Relaxed structures from a DFT study of these cases:
- an inhibitor layer of 1-octanethiol (bound by OctSH + NH2* → C8H17S* + NH3) on amorphous Si3N4 with 4.3 NH2 and 4.3 NH per nm²
- a full inhibitor layer of 1-octanethiol (bound by OctSH + NH2* → C8H17S* + NH3) on amorphous Si3N4 with 4.3 NH2 and 4.3 NH per nm²

They can include metastable forms and reference structures, such as a clean host or a free molecule. Learned potentials proposed many of the starting structures, and made any amorphous part.

A slab (H28N46Si31), relaxed in r2SCAN+rVV10 with the first 39 atoms held:
105
Lattice="10.7284 0 0 0.5929 10.8538 0 0 0 35" pbc="T T F"
H 2.188 4.547 6
H 5.754 2.33 6.18
H 10.494 4.261 6.169
H 3.997 7.335 6.398
H 6.981 8.052 6.418
H 3.483 2.948 6.589
H 6.258 10.457 6.727
H 5.228 4.859 6.786
Si 1.007 4.577 6.898
H 1.956 8.568 7.009
H 10.335 1.802 7.178
N 3.734 6.919 7.282
Si 5.192 1.868 7.478
N 3.711 2.662 7.536
N 8.811 6.255 7.483
H 2.967 10.382 7.474
N 5.474 0.144 7.553
H 8.732 0.884 7.606
H 11.187 8.916 7.608
N 0.959 6.191 7.706
Si 7.428 7.49 7.714
N 8.138 0.096 7.828
Si 4.791 5.75 7.882
Si 2.231 7.385 7.867
N 10.335 8.554 8.019
N 1.193 3.546 8.275
Si 10.277 6.88 8.401
N 3.258 10.443 8.433
Si 10.619 2.415 8.501
N 6.178 6.616 8.522
Si 6.697 0.455 8.707
N 6.376 2.136 8.839
Si 2.889 3.427 8.774
Si 9.291 9.658 8.783
Si 8.696 4.95 8.914
N 7.897 8.588 8.904
N 9.094 3.269 8.985
N 3.942 4.813 9.137
N 2.371 7.853 9.543
Si 2.262 0.795 9.617
N 0.541 1.137 9.56
Si 3.485 9.262 9.629
Si 7.499 3.027 9.839
N 9.795 5.97 9.783
N 7.277 4.74 9.898
N 3.08 2.261 9.997
N 4.979 8.625 9.997
Si 6.638 8.918 10.039
Si 6.423 6.199 10.214
N 7.104 10.531 10.345
N 9.649 10.521 10.317
Si 3.923 5.09 10.826
N 3.427 10.559 10.809
Si 10.532 0.269 10.904
Si 1.965 7.061 11.103
N 7.034 7.589 11.098
N 5.012 6.281 11.248
N 2.298 5.336 11.285
Si 10.029 5.745 11.437
N 7.795 2.452 11.457
Si 8.428 10.338 11.509
Si 3.654 2.448 11.624
N 4.641 3.787 11.598
Si 4.702 7.943 11.612
N 0.963 9.674 11.611
N 10.508 4.109 11.778
N 11.109 7.045 11.76
N 3.035 7.984 12.143
N 4.74 1.268 12.248
N 10.503 1.356 12.275
Si 9.45 2.757 12.268
Si 4.376 10.703 12.268
Si 1.424 4.234 12.366
Si 10.637 8.57 12.422
N 8.959 8.859 12.373
Si 6.456 1.771 12.542
H 5.11 4.003 12.475
N 8.738 6.032 12.523
Si 7.916 7.511 12.542
N 2.218 2.704 12.576
N 5.264 9.275 12.584
Si 2.143 9.356 12.835
N 7.389 0.385 12.899
H 8.505 5.298 13.18
Si 1.302 1.392 13.276
N 2.943 10.81 13.32
H 5.76 9.116 13.454
H 7.872 10.672 13.727
N 6.221 2.893 13.818
N 9.079 3.213 13.911
N 0.862 8.796 13.876
N 1.281 4.833 13.996
N 7.025 7.628 14.031
H 0.976 5.796 14.066
H 7.042 3.346 14.201
H 6.377 6.874 14.23
H 9.85 3.762 14.288
H 8.909 2.427 14.529
H 5.503 2.694 14.497
H 2.105 4.702 14.568
H 0.977 8.11 14.607
H 7.612 7.763 14.845
N 1.015 1.691 14.931
H 0.535 2.514 15.254
H 0.853 0.892 15.523

A slab (C24H73N43S3Si31), relaxed in r2SCAN+rVV10 with the first 39 atoms held:
174
Lattice="10.7284 0 0 0.5929 10.8538 0 0 0 35" pbc="T T F"
H 2.188 4.547 6
H 5.754 2.33 6.18
H 10.494 4.261 6.169
H 3.997 7.335 6.398
H 6.981 8.052 6.418
H 3.483 2.948 6.589
H 6.258 10.457 6.727
H 5.228 4.859 6.786
Si 1.007 4.577 6.898
H 1.956 8.568 7.009
H 10.335 1.802 7.178
N 3.734 6.919 7.282
Si 5.192 1.868 7.478
N 3.711 2.662 7.536
N 8.811 6.255 7.483
H 2.967 10.382 7.474
N 5.474 0.144 7.553
H 8.732 0.884 7.606
H 11.187 8.916 7.608
N 0.959 6.191 7.706
Si 7.428 7.49 7.714
N 8.138 0.096 7.828
Si 4.791 5.75 7.882
Si 2.231 7.385 7.867
N 10.335 8.554 8.019
N 1.193 3.546 8.275
Si 10.277 6.88 8.401
N 3.258 10.443 8.433
Si 10.619 2.415 8.501
N 6.178 6.616 8.522
Si 6.697 0.455 8.707
N 6.376 2.136 8.839
Si 2.889 3.427 8.774
Si 9.291 9.658 8.783
Si 8.696 4.95 8.914
N 7.897 8.588 8.904
N 9.094 3.269 8.985
N 3.942 4.813 9.137
N 2.371 7.853 9.543
Si 2.261 0.795 9.619
N 0.54 1.147 9.566
Si 3.485 9.258 9.629
Si 7.489 3.033 9.846
N 9.797 5.958 9.776
N 7.274 4.742 9.893
N 3.068 2.272 10.011
N 4.982 8.626 9.993
Si 6.638 8.921 10.038
Si 6.431 6.205 10.218
N 7.104 10.532 10.342
N 9.645 10.534 10.313
Si 3.936 5.088 10.824
N 3.429 10.558 10.802
Si 10.521 0.288 10.905
Si 1.977 7.065 11.095
N 7.028 7.6 11.108
N 5.019 6.281 11.245
N 2.317 5.34 11.285
Si 10.038 5.76 11.435
N 7.759 2.476 11.485
Si 8.428 10.321 11.504
Si 3.651 2.451 11.632
N 4.648 3.792 11.635
Si 4.716 7.945 11.611
N 0.965 9.708 11.613
N 11.112 7.069 11.694
N 10.543 4.129 11.804
N 3.045 7.997 12.123
N 4.738 1.257 12.207
N 10.477 1.382 12.281
Si 9.428 2.807 12.304
Si 4.369 10.697 12.26
Si 1.445 4.274 12.386
Si 10.65 8.57 12.393
N 8.972 8.858 12.361
Si 6.443 1.737 12.546
N 8.735 6.03 12.501
N 2.229 2.722 12.624
H 4.985 4.067 12.555
Si 7.927 7.509 12.551
N 5.257 9.278 12.593
Si 2.142 9.353 12.833
N 7.37 0.354 12.892
H 8.599 5.306 13.208
Si 1.266 1.402 13.259
N 2.93 10.83 13.307
H 5.78 9.12 13.449
N 0.878 8.732 13.844
H 7.934 10.68 13.751
N 9.02 3.375 13.864
H 4.173 6.085 14.016
N 7.047 7.648 14.041
S 1.316 5.225 14.333
H 6.437 6.871 14.274
S 6.133 2.847 14.391
H 9.839 3.643 14.404
H 1.019 7.908 14.419
H 8.383 2.852 14.451
H 9.767 0.294 14.596
H 3.25 3.84 14.632
H 4.047 1.663 14.788
H 7.643 7.82 14.843
C 2.905 4.753 15.118
C 3.985 5.827 15.065
H 5.444 0.673 15.225
C 5.022 1.682 15.277
S 0.751 1.842 15.291
H 2.845 7.626 15.42
H 4.905 5.367 15.451
H 9.646 9.114 15.482
C 10.09 0.668 15.569
H 4.553 7.773 15.769
H 9.302 6.658 15.887
C 3.694 7.094 15.862
H 9.271 1.262 15.985
H 2.651 4.492 16.146
H 1.234 9.905 16.103
H 8.6 4.264 16.454
C 9.942 9.317 16.519
C 11.05 10.368 16.485
C 4.884 2.14 16.721
H 4.533 3.175 16.717
H 0.617 7.706 16.745
H 3.01 1.097 16.894
C 9.386 6.867 16.963
H 9.057 9.711 17.035
H 5.865 2.148 17.21
C 10.378 8.006 17.167
H 10.75 5.236 17.281
C 3.417 6.837 17.339
H 8.387 7.179 17.303
C 3.906 1.263 17.502
C 8.757 4.463 17.52
H 2.475 6.287 17.451
H 11.269 10.737 17.494
H 4.356 0.277 17.666
C 9.783 5.58 17.674
H 4.199 6.182 17.749
H 2.642 8.814 17.708
H 10.109 2.796 17.826
H 7.79 4.807 17.909
H 1.884 2.987 17.961
H 8.414 2.401 18.133
C 9.171 3.183 18.233
C 3.344 8.11 18.172
H 10.551 8.161 18.24
H 4.323 8.603 18.156
H 3.325 3.943 18.257
C 2.688 3.162 18.686
H 9.938 5.785 18.741
C 3.487 1.87 18.841
H 9.325 3.361 19.301
H 2.873 1.142 19.382
H 4.375 2.044 19.461
H 1.912 7.381 19.584
C 2.908 7.841 19.607
H 1.482 4.582 19.747
H 4.799 9.935 19.919
C 2.093 3.702 19.982
H 2.275 9.858 20.008
H 3.575 7.094 20.057
H 1.407 2.961 20.412
H 3.898 4.72 20.547
C 2.877 9.082 20.496
C 4.263 9.628 20.819
C 3.134 4.094 21.026
H 4.867 8.87 21.324
H 3.655 3.202 21.387
H 2.363 8.841 21.431
H 4.206 10.5 21.474
H 2.048 5.767 21.87
C 2.521 4.84 22.203
H 1.752 4.235 22.689
H 3.268 5.096 22.956
